Relaxed structures from a DFT study of the reaction Si-H + H2 → Si-H + H2 of one molecule with one Si-H bond in hydrogenated amorphous silicon carbonitride (SiCN:H) with 39% H (modelled as Si36N22C28H54)

They can include metastable forms, forms that only their symmetry keeps from distorting, and reference structures, such as a clean host or a free molecule. Many lattices were held, and may come from another functional. Learned potentials proposed many of the starting structures, and made any amorphous part.

A cell of the film with the gas or its products, at a minimum along the reaction's path (28 C, 56 H, 22 N and 36 Si atoms), relaxed in r2SCAN+rVV10:
142
Lattice="11.2505 -0.0813 -0.3651 -0.0861 11.3931 0.3412 -0.3669 0.3356 11.7494" pbc="T T T"
Si 6.96 0.362 -0.094
H 9.146 2.784 0.048
C 9.43 3.845 0.051
Si 10.902 8.006 0.108
H 3.482 0.774 0.205
H 5.929 1.364 0.291
H 0.095 5.85 0.28
Si 3.945 6.288 0.325
Si 2.464 8.646 0.337
Si 5.364 8.964 0.356
H 9.2 9.57 0.429
N 11.172 6.366 0.724
N 9.407 8.609 0.674
N 0.931 9.237 0.85
Si 8.09 7.479 0.915
N 2.556 7.069 1.017
H 9.529 4.163 1.09
N 3.854 9.391 1.15
H 5.973 5.148 1.261
C 6.549 8.316 1.63
C 5.114 5.671 1.698
H 8.777 11.134 1.684
C 7.698 11.276 1.827
H 9.597 6.184 2.028
Si 1.288 6.664 2.126
H 7.692 0.746 2.159
H 4.536 4.921 2.257
N 8.666 6.538 2.268
Si 0.865 9.52 2.542
Si 7.041 9.769 2.749
Si 5.68 7.068 2.836
H 9.264 9.32 2.78
H -0.127 10.588 2.768
Si 3.882 9.287 2.925
H 10.948 4.557 2.989
N 0.483 7.93 3.1
H 1.947 1.089 3.247
N 2.078 5.652 3.249
H 4.114 2.953 3.358
N 2.342 9.901 3.373
H 5.221 11.331 3.37
H 9.629 1.015 3.534
H 9.332 4.166 3.56
H 1.722 4.782 3.64
N 4.156 7.643 3.578
C 8.576 9.192 3.636
C 5.375 10.256 3.553
C 10.394 4.161 3.842
Si 8.53 7.326 3.84
H 10.686 3.118 3.978
N 6.848 6.954 4.142
C 1.808 0.881 4.313
H 5.249 2.016 4.36
C 4.389 2.699 4.39
Si 3.009 6.585 4.416
C 9.299 0.611 4.496
H 8.241 0.873 4.631
H 0.806 1.244 4.572
H 6.019 4.87 4.566
H 5.406 10.125 4.644
Si 0.266 7.96 4.813
Si 9.473 10.15 4.932
Si 1.746 10.474 4.914
H 6.465 6.915 5.081
C 9.969 6.949 5.101
H 9.858 1.123 5.29
Si 2.94 1.955 5.274
Si 4.927 4.241 5.321
C 0.036 9.793 5.31
Si 10.471 5.167 5.412
N 1.857 7.467 5.381
N 1.864 3.266 5.518
N 3.603 5.389 5.547
H 0.942 2.922 5.778
H 8.23 4.511 6.106
Si 2.269 4.617 6.469
C 9.227 4.449 6.566
H 7.858 9.248 6.551
C 8.939 9.464 6.599
C 2.383 9.981 6.597
N 0.706 5.256 6.699
H 4.978 10.697 6.71
N 3.496 1.345 6.84
H 6.363 2.931 6.755
H 9.446 3.386 6.751
Si 9.843 7.815 6.829
C 5.539 3.63 6.989
Si 2.069 8.082 6.976
H 6.731 6.015 7.057
Si 0.578 9.984 7.13
H 0.63 5.951 7.447
Si 3.678 10.991 7.388
H 8.868 0.555 7.558
H 4.211 7.453 7.623
Si 4.171 2.67 7.83
C 0.378 8.219 7.791
H 6.336 8.358 7.941
C 2.978 4.131 8.122
Si 6.304 4.979 8.055
N 8.974 7.007 8.138
Si 9.259 10.544 8.085
Si 9.2 5.262 8.235
C 3.269 7.418 8.192
H 6.353 11.152 8.431
H 2.095 3.785 8.686
C -0.118 10.669 8.727
H 10.489 4.973 8.939
N 5.992 8.566 8.879
H 5.989 1.749 9.009
N 3.761 10.443 9.034
H 7.944 3.408 9.089
C 7.771 4.495 9.109
Si 3.548 5.682 9.056
N 5.285 5.803 9.187
H 0.205 11.625 9.152
C 4.934 1.843 9.291
Si 3.457 8.742 9.543
Si 0.402 8.955 9.509
C 8.377 9.769 9.532
Si 6.565 10.119 9.475
Si 8.811 7.917 9.657
Si 5.88 7.236 10.006
H 4.907 2.543 10.137
N 10.481 8.125 10.168
Si 4.188 11.605 10.266
H 2.416 1.68 10.429
N 1.924 8.932 10.356
H 8.891 10.252 10.37
H 7.564 1.383 10.75
C 2.936 5.392 10.812
C 2.814 0.796 10.95
Si 7.689 5.063 10.887
H 1.838 5.383 10.858
C 7.587 6.978 10.88
H 3.265 4.361 11.013
C 4.468 7.932 10.981
H 10.183 0.985 11.052
C 5.67 10.706 11.058
H 10.709 0.487 11.24
H 10.038 4.253 11.31
H 1.905 11.48 11.391
H 6.442 4.556 11.521

A cell of the film with the gas or its products, at a minimum along the reaction's path (28 C, 56 H, 22 N and 36 Si atoms), relaxed in r2SCAN+rVV10:
142
Lattice="11.2505 -0.0813 -0.3651 -0.0861 11.3931 0.3412 -0.3669 0.3356 11.7494" pbc="T T T"
Si 7.022 0.363 -0.039
H 9.207 2.788 0.085
C 9.485 3.85 0.101
Si 10.949 8.011 0.169
H 3.545 0.786 0.276
H 6.006 1.384 0.336
H 0.143 5.856 0.34
Si 3.993 6.292 0.389
Si 2.509 8.65 0.4
Si 5.411 8.969 0.419
H 9.242 9.571 0.485
N 9.453 8.613 0.736
N 0.977 9.241 0.912
Si 8.137 7.483 0.976
H 9.583 4.158 1.143
N -0.03 6.452 1.149
N 2.604 7.073 1.081
N 3.901 9.395 1.213
H 6.022 5.152 1.321
C 6.596 8.32 1.693
C 5.164 5.674 1.76
H 8.827 11.134 1.753
C 7.748 11.278 1.889
H 9.643 6.186 2.086
H 7.741 0.752 2.215
Si 1.335 6.668 2.187
H 4.587 4.924 2.319
N 8.713 6.541 2.328
Si 0.913 9.523 2.604
H 9.31 9.321 2.831
Si 7.09 9.772 2.811
H -0.077 10.592 2.833
Si 5.729 7.071 2.898
H 10.988 4.579 3.046
Si 3.932 9.288 2.987
N 0.53 7.932 3.162
H 2.037 1.078 3.302
N 2.125 5.655 3.31
H 4.133 2.997 3.422
N 2.392 9.897 3.436
H 5.27 11.332 3.449
H 9.956 0.946 3.53
H 9.382 4.16 3.623
N 4.205 7.643 3.641
C 5.424 10.256 3.619
H 1.766 4.786 3.702
C 8.629 9.196 3.692
C 10.445 4.171 3.9
Si 8.58 7.331 3.899
H 10.755 3.132 4.031
N 6.899 6.961 4.204
C 1.881 0.879 4.367
H 8.43 0.974 4.417
H 5.3 2.049 4.375
C 4.436 2.723 4.442
C 9.464 0.625 4.455
Si 3.056 6.587 4.478
H 0.883 1.256 4.61
H 6.068 4.888 4.636
H 5.457 10.111 4.709
Si 0.316 7.962 4.874
Si 9.536 10.159 4.976
Si 1.8 10.473 4.977
H 6.517 6.924 5.144
C 10.017 6.956 5.162
H 9.953 1.139 5.294
Si 3.005 1.956 5.333
Si 4.977 4.253 5.385
N 1.904 7.468 5.444
C 0.092 9.792 5.37
Si 10.519 5.173 5.472
N 1.918 3.256 5.591
N 3.646 5.393 5.611
H 7.105 1.031 5.945
H 1 2.906 5.856
H 6.449 0.677 5.965
H 8.274 4.524 6.161
Si 2.317 4.615 6.534
C 9.27 4.46 6.623
H 7.906 9.277 6.597
C 8.988 9.49 6.647
C 2.428 9.982 6.664
H 6.417 2.959 6.821
H 9.485 3.397 6.814
N 0.753 5.255 6.76
H 5.013 10.643 6.787
N 3.573 1.34 6.893
Si 9.887 7.83 6.885
Si 2.113 8.082 7.04
C 5.588 3.648 7.053
H 6.772 6.034 7.121
Si 0.625 9.986 7.191
H 0.677 5.947 7.51
Si 3.722 10.984 7.458
H 8.933 0.574 7.624
H 4.254 7.455 7.687
Si 4.229 2.673 7.891
C 0.421 8.222 7.853
H 6.386 8.363 8.006
Si 6.349 4.994 8.117
Si 9.309 10.558 8.142
C 3.028 4.13 8.187
N 9.014 7.024 8.193
Si 9.243 5.279 8.291
C 3.313 7.42 8.258
H 6.389 11.156 8.499
H 2.146 3.782 8.751
C -0.069 10.673 8.788
N 6.04 8.572 8.943
H 10.535 4.995 8.992
H 6.043 1.745 9.069
H 7.992 3.422 9.141
Si 3.594 5.683 9.121
N 3.8 10.447 9.107
C 7.818 4.509 9.166
H 0.259 11.629 9.211
N 5.33 5.81 9.254
C 4.988 1.845 9.353
Si 6.611 10.125 9.537
Si 3.5 8.743 9.61
Si 0.447 8.959 9.57
C 8.425 9.782 9.588
Si 8.856 7.927 9.716
Si 5.926 7.242 10.07
H 4.965 2.548 10.196
N 10.524 8.13 10.229
Si 4.237 11.611 10.333
N 1.967 8.931 10.42
H 8.941 10.264 10.426
H 2.476 1.696 10.504
H 7.64 1.361 10.802
Si 7.74 5.071 10.946
H 1.886 5.383 10.926
C 2.984 5.394 10.878
C 7.634 6.986 10.94
C 2.869 0.81 11.022
C 4.515 7.937 11.045
H 3.316 4.364 11.08
C 5.719 10.709 11.122
H 10.092 4.268 11.36
H 1.956 11.5 11.469
H 6.496 4.562 11.583

A cell of the film with the gas or its products, at a minimum along the reaction's path (28 C, 56 H, 22 N and 36 Si atoms), relaxed in r2SCAN+rVV10:
142
Lattice="11.2074 -0.1609 0 -0.1613 11.5685 -0.4409 -0.002 -0.445 11.0987" pbc="T T T"
C 5.546 8.344 -0.266
C 1.002 7.963 -0.205
Si 3.721 2.139 -0.029
H 0.001 0.848 0.104
H 0.098 8.516 0.092
N 3.327 3.826 0.214
N 8.126 6.817 0.179
N 6.534 10.951 0.224
C 5.62 2.384 0.334
Si 4.655 6.853 0.396
Si 7.45 5.26 0.539
H 6.277 0.296 0.738
N 5.701 5.455 0.691
H 1.53 7.624 0.681
H 10.057 10.624 0.693
N 9.051 10.555 0.808
Si 2.87 11.018 0.841
H 8.552 7.3 0.966
Si 5.802 9.641 0.997
Si 4.867 3.988 1.063
H 5.891 1.808 1.229
N 3.19 1.186 1.317
H 0.633 11.185 1.424
H 3.026 8.082 1.739
N 4.301 10.228 1.661
H 0.358 2.204 1.9
C 3.686 7.236 1.922
N 7.061 9.095 2.034
C 1.44 10.704 1.975
H 1.19 9.641 2.091
H 9.181 4.605 2.228
C 8.087 4.657 2.19
H 3.074 6.359 2.16
H 7.706 3.646 2.396
Si 8.561 9.874 2.357
H 0.538 4.731 2.53
H 6.896 8.248 2.575
H 10.456 11.017 2.592
H 9.524 8.78 2.678
C 4.267 3.618 2.764
H 4.294 7.486 2.788
Si 3.488 1.921 2.925
H 3.542 4.402 3.016
H 7.742 5.306 3.005
H 5.76 1.247 3.309
Si 0.469 2.526 3.347
Si 4.483 10.725 3.33
N 0.503 4.246 3.421
H 5.048 3.649 3.525
H 1.309 7.217 3.737
C 4.808 0.964 3.78
H 5.807 7.449 3.851
N 8.495 10.852 3.903
H 9.426 2.155 4.006
C 2.005 1.742 4.086
H 3.896 6.11 4.138
Si 1.773 -0.177 4.157
N 10.312 1.706 4.239
N 2.997 10.521 4.247
Si 10.24 -0.029 4.342
N 5.835 10.086 4.29
H 7.192 1.916 4.67
C 1.366 6.828 4.765
N 0.248 11.139 4.82
H 5.179 4.695 4.912
Si 0.576 5.123 4.906
H 9.447 5.751 4.947
Si 5.762 8.463 4.941
Si 7.141 11.086 5.008
Si 3.184 6.793 5.216
H 8.215 8.213 5.295
H 0.802 7.534 5.39
Si 5.023 1.283 5.597
C 6.881 1.368 5.57
C 10.073 5.149 5.617
H 9.606 4.163 5.721
Si 2.243 2.542 5.834
C 4.061 8.383 5.766
N 1.579 4.159 5.944
C 7.349 7.96 5.925
Si 3.428 10.177 5.878
H 7.337 4.57 6.028
H 7.297 6.867 6.017
Si 4.91 4.384 6.333
C 4.055 2.655 6.425
H 9.547 1.916 6.552
H 10.067 5.63 6.602
N 4.703 -0.083 6.705
C 3.71 5.811 6.826
H 0.204 2.167 6.865
C 6.739 4.161 6.854
C 7.314 10.663 6.9
Si 0.764 -0.123 6.971
C 1.158 1.68 7.114
Si 7.254 2.355 7.106
C 2.085 10.425 7.145
H 1.642 9.437 7.299
Si 2.096 5.025 7.364
Si 4.221 7.508 7.389
H 10.141 9.725 7.357
C 9.004 1.881 7.503
H 1.128 6.134 7.612
Si 7.215 8.872 7.551
C 10.347 10.778 7.605
H 7 4.752 7.739
Si 5.877 -0.162 7.998
N 5.699 8.135 8.024
Si 8.858 0.13 8.205
H 9.544 2.488 8.24
Si 4.471 2.285 8.257
C 6.171 1.607 8.443
H 10.78 10.741 8.618
H 0.725 8.794 8.725
Si 1.601 2.28 8.803
N 2.066 3.974 8.755
N 3.292 8.122 8.768
Si 2.981 11.029 8.755
N 4.677 3.864 8.936
C 4.794 10.597 8.965
H 6.97 6.241 9.143
H 9.15 8.593 9.219
C 3.147 1.326 9.334
H 5.597 4.098 9.296
C 8.074 8.82 9.313
H 7.987 4.07 9.354
Si 4.83 8.787 9.359
H 3.31 6.621 9.64
Si 1.859 8.611 9.659
H 0.466 2.126 9.751
Si 3.323 4.331 9.891
C 8.388 0.454 10.043
Si 7.001 1.869 10.115
Si 7.234 7.322 10.128
H 5.177 -0.354 10.279
C 7.925 3.539 10.313
H 0.664 6.628 10.348
N 2.41 10.167 10.273
N 3.463 5.919 10.367
H 9.291 0.93 10.464
H 8.979 3.306 10.544
Si 8.026 10.385 10.513
H 0.524 -0.087 10.998

A cell of the film with the gas or its products, at a minimum along the reaction's path (28 C, 56 H, 22 N and 36 Si atoms), relaxed in r2SCAN+rVV10:
142
Lattice="11.2074 -0.1609 0 -0.1613 11.5685 -0.4409 -0.002 -0.445 11.0987" pbc="T T T"
C 1.039 7.895 -0.153
C 5.562 8.267 -0.234
Si 3.743 2.062 0
H 0.111 8.424 0.115
N 3.346 3.747 0.245
N 8.142 6.738 0.213
N 6.559 10.878 0.263
C 5.64 2.305 0.366
Si 4.672 6.774 0.427
Si 7.466 5.179 0.569
N 5.718 5.376 0.72
H 10.088 10.53 0.714
H 6.287 0.218 0.752
H 1.567 7.608 0.75
N 9.081 10.479 0.833
Si 2.881 10.946 0.865
H 8.57 7.22 0.999
Si 5.819 9.566 1.027
Si 4.886 3.909 1.094
N 3.214 1.111 1.346
H 5.91 1.73 1.261
H 0.66 11.176 1.441
N 4.314 10.151 1.687
H 3.062 8.01 1.795
H 0.387 2.1 1.918
C 3.712 7.153 1.959
C 1.444 10.652 1.995
N 7.083 9.021 2.061
H 1.154 9.597 2.086
C 8.105 4.573 2.218
H 3.093 6.28 2.193
H 9.199 4.528 2.257
H 7.729 3.559 2.419
Si 8.585 9.798 2.384
H 0.573 4.639 2.542
H 6.922 8.172 2.599
H 10.472 10.914 2.629
H 9.541 8.698 2.703
C 4.288 3.54 2.796
H 4.333 7.384 2.821
Si 3.51 1.841 2.956
H 3.562 4.322 3.049
H 7.754 5.217 3.035
H 5.781 1.163 3.341
Si 0.495 2.436 3.364
N 0.54 4.156 3.434
Si 4.499 10.645 3.358
H 5.07 3.572 3.556
Si 1.629 11.313 3.747
C 4.828 0.883 3.811
H 1.34 7.133 3.756
H 5.831 7.368 3.882
N 8.512 10.772 3.932
H 9.449 2.068 4.015
C 2.028 1.66 4.118
H 3.924 6.027 4.174
N 10.334 1.621 4.255
N 5.852 10.005 4.318
N 3.012 10.437 4.274
Si 10.258 -0.113 4.373
H 7.212 1.836 4.702
C 1.391 6.742 4.783
H 5.197 4.616 4.946
Si 0.601 5.037 4.918
H 9.467 5.628 4.874
N 0.266 11.06 4.855
Si 5.782 8.383 4.972
Si 7.159 11.005 5.038
Si 3.205 6.71 5.246
H 8.234 8.132 5.328
H 0.821 7.445 5.406
Si 5.043 1.203 5.628
C 6.901 1.288 5.601
C 10.085 5.076 5.593
H 9.627 4.093 5.747
C 4.08 8.301 5.797
Si 2.261 2.461 5.865
Si 3.447 10.095 5.906
N 1.592 4.077 5.972
H 7.315 6.786 6.048
C 7.369 7.88 5.957
H 7.355 4.488 6.056
Si 4.929 4.304 6.367
C 4.074 2.574 6.456
H 10.052 5.617 6.545
H 9.568 1.836 6.581
N 4.723 -0.165 6.734
H 0.223 2.088 6.902
C 6.759 4.081 6.884
C 3.725 5.729 6.859
C 7.337 10.583 6.931
Si 0.784 -0.203 7.006
C 1.177 1.6 7.149
Si 7.276 2.275 7.136
C 2.105 10.346 7.175
H 1.661 9.358 7.332
Si 2.109 4.942 7.394
Si 4.236 7.428 7.421
C 9.026 1.801 7.533
H 10.184 9.646 7.455
H 1.141 6.052 7.636
Si 7.233 8.791 7.583
C 10.377 10.71 7.662
H 7.024 4.674 7.767
Si 5.897 -0.242 8.029
N 5.716 8.056 8.055
Si 8.88 0.052 8.24
Si 4.493 2.205 8.287
H 9.565 2.412 8.268
C 6.193 1.527 8.475
H 10.82 10.716 8.675
Si 1.623 2.191 8.841
N 2.075 3.89 8.789
H 10.295 5.43 8.79
N 3.309 8.046 8.802
H 0.742 8.695 8.752
Si 2.998 10.952 8.785
N 4.692 3.786 8.964
C 4.813 10.519 8.998
H 6.989 6.163 9.177
H 5.61 4.025 9.324
H 9.83 5.604 9.349
H 9.167 8.51 9.251
C 8.092 8.74 9.345
C 3.176 1.248 9.362
H 7.98 3.991 9.379
Si 4.847 8.709 9.39
H 3.325 6.543 9.672
Si 1.875 8.537 9.691
H 0.504 1.994 9.808
Si 3.338 4.252 9.921
C 8.412 0.377 10.077
Si 7.022 1.791 10.148
Si 7.248 7.246 10.161
H 5.194 -0.429 10.309
C 7.938 3.463 10.34
N 2.414 10.099 10.298
N 3.48 5.84 10.398
H 0.742 6.531 10.428
H 9.319 0.845 10.502
Si 8.047 10.308 10.543
H 8.998 3.24 10.552

A cell of the film with the gas or its products, at a minimum along the reaction's path (28 C, 56 H, 22 N and 36 Si atoms), relaxed in r2SCAN+rVV10:
142
Lattice="11.2505 -0.0813 -0.3651 -0.0861 11.3931 0.3412 -0.3669 0.3356 11.7494" pbc="T T T"
Si 7.007 0.402 -0.097
H 9.193 2.825 0.042
C 9.454 3.891 0.074
Si 10.945 8.048 0.104
H 3.526 0.829 0.194
H 5.979 1.408 0.287
H 0.142 5.897 0.274
Si 3.988 6.329 0.32
Si 2.504 8.688 0.333
Si 5.407 9.005 0.353
H 9.235 9.607 0.431
N 9.448 8.647 0.672
N 0.972 9.279 0.845
Si 8.131 7.518 0.912
N 2.598 7.11 1.013
H 9.51 4.196 1.119
N -0.036 6.489 1.085
N 3.896 9.432 1.146
H 6.013 5.186 1.258
C 6.59 8.356 1.627
C 5.155 5.711 1.694
H 8.819 11.172 1.689
C 7.74 11.314 1.827
H 9.639 6.224 2.025
Si 1.331 6.706 2.122
H 7.731 0.784 2.159
H 4.575 4.962 2.253
N 8.707 6.576 2.266
Si 0.906 9.562 2.537
Si 7.083 9.807 2.748
Si 5.721 7.108 2.832
H 9.305 9.357 2.778
H -0.086 10.629 2.767
Si 3.924 9.327 2.92
H 10.985 4.595 2.99
N 0.525 7.971 3.096
H 1.996 1.129 3.246
N 2.119 5.693 3.245
H 4.16 2.989 3.357
N 2.384 9.941 3.369
H 5.264 11.37 3.369
H 9.671 1.054 3.532
H 9.372 4.2 3.568
H 1.764 4.822 3.636
N 4.198 7.683 3.572
C 8.618 9.229 3.634
C 5.416 10.295 3.55
C 10.436 4.198 3.845
Si 8.572 7.363 3.837
H 10.731 3.155 3.981
N 6.89 6.994 4.139
C 1.853 0.92 4.311
H 5.294 2.053 4.362
C 4.434 2.737 4.39
Si 3.053 6.624 4.411
C 9.341 0.649 4.494
H 8.283 0.911 4.63
H 0.852 1.285 4.568
H 6.067 4.906 4.564
H 5.446 10.162 4.641
Si 0.309 7.999 4.809
Si 9.516 10.188 4.929
Si 1.789 10.513 4.911
H 6.507 6.951 5.078
C 10.011 6.986 5.099
H 9.9 1.16 5.288
Si 2.984 1.994 5.273
Si 4.974 4.28 5.318
C 0.078 9.832 5.306
Si 10.517 5.206 5.413
N 1.901 7.508 5.376
N 1.908 3.305 5.516
N 3.648 5.429 5.541
H 0.987 2.962 5.778
H 8.287 4.521 6.123
Si 2.317 4.656 6.465
H 7.901 9.286 6.548
C 9.287 4.482 6.578
C 8.983 9.502 6.596
C 2.425 10.02 6.594
N 0.756 5.3 6.694
H 5.021 10.736 6.707
N 3.54 1.384 6.839
H 6.407 2.968 6.754
H 9.526 3.424 6.773
Si 9.886 7.853 6.826
C 5.585 3.669 6.987
Si 2.113 8.12 6.972
H 6.783 6.049 7.052
Si 0.621 10.019 7.125
H 0.68 5.992 7.444
Si 3.72 11.03 7.386
H 8.914 0.594 7.549
H 4.256 7.496 7.62
Si 4.215 2.709 7.828
C 0.422 8.254 7.787
H 6.385 8.401 7.937
C 3.023 4.171 8.118
Si 6.353 5.017 8.052
N 9.017 7.048 8.137
Si 9.303 10.583 8.079
Si 9.247 5.305 8.242
C 3.314 7.458 8.188
H 6.397 11.195 8.428
H 2.139 3.826 8.681
C -0.074 10.704 8.721
H 0.349 0.263 8.799
N 6.041 8.608 8.875
H 6.033 1.789 9.011
H 10.535 5.029 8.956
N 3.804 10.482 9.032
H 7.993 3.448 9.09
C 7.818 4.534 9.111
Si 3.595 5.722 9.051
N 5.331 5.845 9.18
C 4.977 1.883 9.291
H 10.416 1.779 9.528
Si 3.498 8.782 9.54
Si 0.444 8.992 9.504
C 8.423 9.815 9.53
Si 6.61 10.162 9.472
H 10.602 2.492 9.637
Si 8.853 7.959 9.656
Si 5.924 7.278 10.002
H 4.948 2.583 10.136
N 10.523 8.165 10.165
Si 4.23 11.645 10.264
H 2.455 1.719 10.415
N 1.966 8.971 10.352
H 8.938 10.298 10.367
H 7.617 1.416 10.748
H 1.881 5.429 10.85
C 2.98 5.434 10.806
C 2.854 0.84 10.943
Si 7.726 5.105 10.887
C 7.629 7.02 10.878
H 3.304 4.402 11.009
C 4.512 7.973 10.976
C 5.713 10.747 11.056
H 10.076 4.327 11.37
H 1.944 11.528 11.396
H 6.473 4.601 11.513

A cell of the film with the gas or its products, at a minimum along the reaction's path (28 C, 56 H, 22 N and 36 Si atoms), relaxed in r2SCAN+rVV10:
142
Lattice="11.2505 -0.0813 -0.3651 -0.0861 11.3931 0.3412 -0.3669 0.3356 11.7494" pbc="T T T"
Si 6.989 0.349 -0.101
H 9.183 2.771 0.004
C 9.45 3.836 0.017
Si 10.917 7.998 0.11
H 3.516 0.751 0.226
H 5.972 1.369 0.274
H 0.121 5.846 0.273
Si 2.482 8.615 0.336
Si 4.002 6.261 0.354
Si 5.382 8.947 0.363
H 9.204 9.551 0.42
N 9.421 8.596 0.682
Si 8.106 7.465 0.919
N 0.956 9.213 0.855
N 2.574 7.022 0.99
H 9.553 4.148 1.057
N -0.061 6.438 1.084
N 3.867 9.361 1.156
H 6.02 5.152 1.307
C 6.568 8.307 1.64
C 5.159 5.672 1.744
H 8.799 11.126 1.689
C 7.72 11.269 1.826
H 9.61 6.167 2.037
Si 1.308 6.647 2.121
H 7.71 0.742 2.155
H 4.577 4.917 2.291
N 8.681 6.527 2.275
Si 0.886 9.507 2.543
Si 7.062 9.764 2.749
H 9.285 9.318 2.778
H -0.108 10.574 2.762
Si 5.705 7.069 2.867
Si 3.899 9.276 2.93
H 10.976 4.553 2.975
N 0.509 7.915 3.102
H 1.964 1.08 3.254
N 2.096 5.643 3.253
H 4.101 2.943 3.359
N 2.361 9.893 3.377
H 5.235 11.324 3.359
H 9.64 1.009 3.544
H 9.359 4.149 3.534
C 5.393 10.251 3.549
H 1.744 4.769 3.641
N 4.169 7.636 3.593
C 8.598 9.188 3.633
C 10.419 4.153 3.823
Si 8.552 7.324 3.844
H 10.719 3.113 3.963
N 6.873 6.964 4.168
C 1.819 0.87 4.319
H 5.247 2.011 4.353
C 4.386 2.693 4.389
Si 3.019 6.576 4.427
C 9.313 0.601 4.506
H 8.256 0.862 4.645
H 0.815 1.229 4.573
H 6.013 4.872 4.571
H 5.424 10.128 4.641
Si 0.284 7.951 4.815
Si 9.491 10.141 4.933
Si 1.763 10.463 4.917
H 6.504 6.901 5.111
C 9.988 6.942 5.1
H 9.875 1.113 5.299
Si 2.945 1.945 5.283
Si 4.924 4.232 5.321
C 0.052 9.786 5.305
Si 10.475 5.156 5.397
N 1.867 7.455 5.395
N 1.866 3.251 5.539
N 3.601 5.378 5.56
H 0.947 2.902 5.801
H 8.209 4.534 6.022
C 9.19 4.442 6.51
Si 2.268 4.606 6.486
H 7.87 9.234 6.542
C 8.951 9.447 6.597
C 2.398 9.968 6.603
H 9.382 3.371 6.682
N 0.699 5.243 6.705
H 4.992 10.687 6.718
N 3.504 1.332 6.846
H 6.36 2.919 6.752
Si 9.86 7.802 6.831
C 5.535 3.617 6.984
H 6.742 5.996 7.035
Si 2.077 8.07 6.991
Si 0.589 9.982 7.126
H 0.627 5.961 7.431
Si 3.69 10.979 7.395
H 8.866 0.54 7.547
H 4.206 7.409 7.65
Si 4.174 2.656 7.836
C 0.385 8.229 7.793
H 6.321 8.36 7.93
Si 6.303 4.968 8.037
C 2.978 4.115 8.14
N 9.005 6.976 8.142
Si 9.264 10.533 8.078
Si 9.171 5.221 8.194
C 3.265 7.391 8.219
H 6.363 11.147 8.436
H 2.099 3.761 8.704
C -0.111 10.677 8.72
H 10.433 4.822 8.873
N 5.997 8.562 8.876
H 6.001 1.726 8.997
N 3.772 10.43 9.042
H 7.927 3.386 9.076
C 7.755 4.473 9.093
Si 3.566 5.646 9.092
H 0.204 11.639 9.139
N 5.302 5.807 9.164
C 4.948 1.826 9.29
Si 0.41 8.972 9.51
C 8.386 9.755 9.526
Si 6.575 10.111 9.475
H 0.712 5.812 9.604
Si 3.471 8.726 9.551
Si 8.828 7.9 9.654
H 1.073 6.417 9.846
Si 5.896 7.227 9.998
H 4.934 2.525 10.136
N 10.489 8.143 10.17
Si 4.202 11.592 10.274
N 1.935 8.925 10.357
H 8.903 10.233 10.364
H 2.447 1.681 10.462
H 7.604 1.345 10.735
Si 7.696 5.051 10.869
C 3.165 5.251 10.899
C 7.602 6.967 10.875
C 2.837 0.786 10.969
H 3.838 4.39 11.049
C 4.49 7.914 10.988
H 2.148 4.892 11.072
C 5.685 10.692 11.064
H 10.053 4.264 11.269
H 1.923 11.477 11.411
H 6.454 4.548 11.518
